Relaxed structures: Sr3SnO

In Sr3SnO, every O atom was replaced by S or Se. Each began in the structure of Sr3SnO, and the atoms and the lattice relaxed within its symmetry.

Sr3SnO (Pm-3m), relaxed in WC (ABINIT):
{"group": "Pm-3m", "cell": {"a": 5.089}, "sites": [["O", "1a", 0, 0, 0], ["Sn", "1b", 0.5, 0.5, 0.5], ["Sr", "3d", 0, 0, 0.5]]}

Sr3SnO (Pm-3m), relaxed in vdW-DF2 (VASP):
{"group": "Pm-3m", "cell": {"a": 5.251}, "sites": [["O", "1a", 0, 0, 0], ["Sn", "1b", 0.5, 0.5, 0.5], ["Sr", "3d", 0, 0, 0.5]]}

Sr3SnO (Pm-3m), relaxed in AM05 (VASP):
{"group": "Pm-3m", "cell": {"a": 5.119}, "sites": [["O", "1a", 0, 0, 0], ["Sn", "1b", 0.5, 0.5, 0.5], ["Sr", "3d", 0, 0, 0.5]]}

Sr3SnS (Pm-3m), unstable to distortion according to a learned potential, relaxed in PBEsol (GPAW):
{"group": "Pm-3m", "cell": {"a": 5.588}, "sites": [["S", "1a", 0, 0, 0], ["Sn", "1b", 0.5, 0.5, 0.5], ["Sr", "3d", 0, 0, 0.5]]}

Sr3SnS (Pm-3m), unstable to distortion according to a learned potential, relaxed in vdW-DF2 (VASP):
{"group": "Pm-3m", "cell": {"a": 5.754}, "sites": [["S", "1a", 0, 0, 0], ["Sn", "1b", 0.5, 0.5, 0.5], ["Sr", "3d", 0, 0, 0.5]]}

Sr3SnS (Pm-3m), unstable to distortion according to a learned potential, relaxed in AM05 (VASP):
{"group": "Pm-3m", "cell": {"a": 5.607}, "sites": [["S", "1a", 0, 0, 0], ["Sn", "1b", 0.5, 0.5, 0.5], ["Sr", "3d", 0, 0, 0.5]]}

Sr3SnS (Pm-3m), unstable to distortion according to a learned potential, relaxed in LDA (SIESTA):
{"group": "Pm-3m", "cell": {"a": 5.515}, "sites": [["S", "1a", 0, 0, 0], ["Sn", "1b", 0.5, 0.5, 0.5], ["Sr", "3d", 0, 0, 0.5]]}

Sr3SnSe (Pm-3m), unstable to distortion according to a learned potential, relaxed in vdW-DF2 (VASP):
{"group": "Pm-3m", "cell": {"a": 5.926}, "sites": [["Se", "1a", 0, 0, 0], ["Sn", "1b", 0.5, 0.5, 0.5], ["Sr", "3d", 0, 0, 0.5]]}

Sr3SnSe (Pm-3m), unstable to distortion according to a learned potential, relaxed in AM05 (VASP):
{"group": "Pm-3m", "cell": {"a": 5.765}, "sites": [["Se", "1a", 0, 0, 0], ["Sn", "1b", 0.5, 0.5, 0.5], ["Sr", "3d", 0, 0, 0.5]]}

Sr3SnSe (Pm-3m), unstable to distortion according to a learned potential, relaxed in B1WC (VASP):
{"group": "Pm-3m", "cell": {"a": 5.734}, "sites": [["Se", "1a", 0, 0, 0], ["Sn", "1b", 0.5, 0.5, 0.5], ["Sr", "3d", 0, 0, 0.5]]}

Sr3SnSe (Pm-3m), unstable to distortion according to a learned potential, relaxed in LDA (SIESTA):
{"group": "Pm-3m", "cell": {"a": 5.665}, "sites": [["Se", "1a", 0, 0, 0], ["Sn", "1b", 0.5, 0.5, 0.5], ["Sr", "3d", 0, 0, 0.5]]}
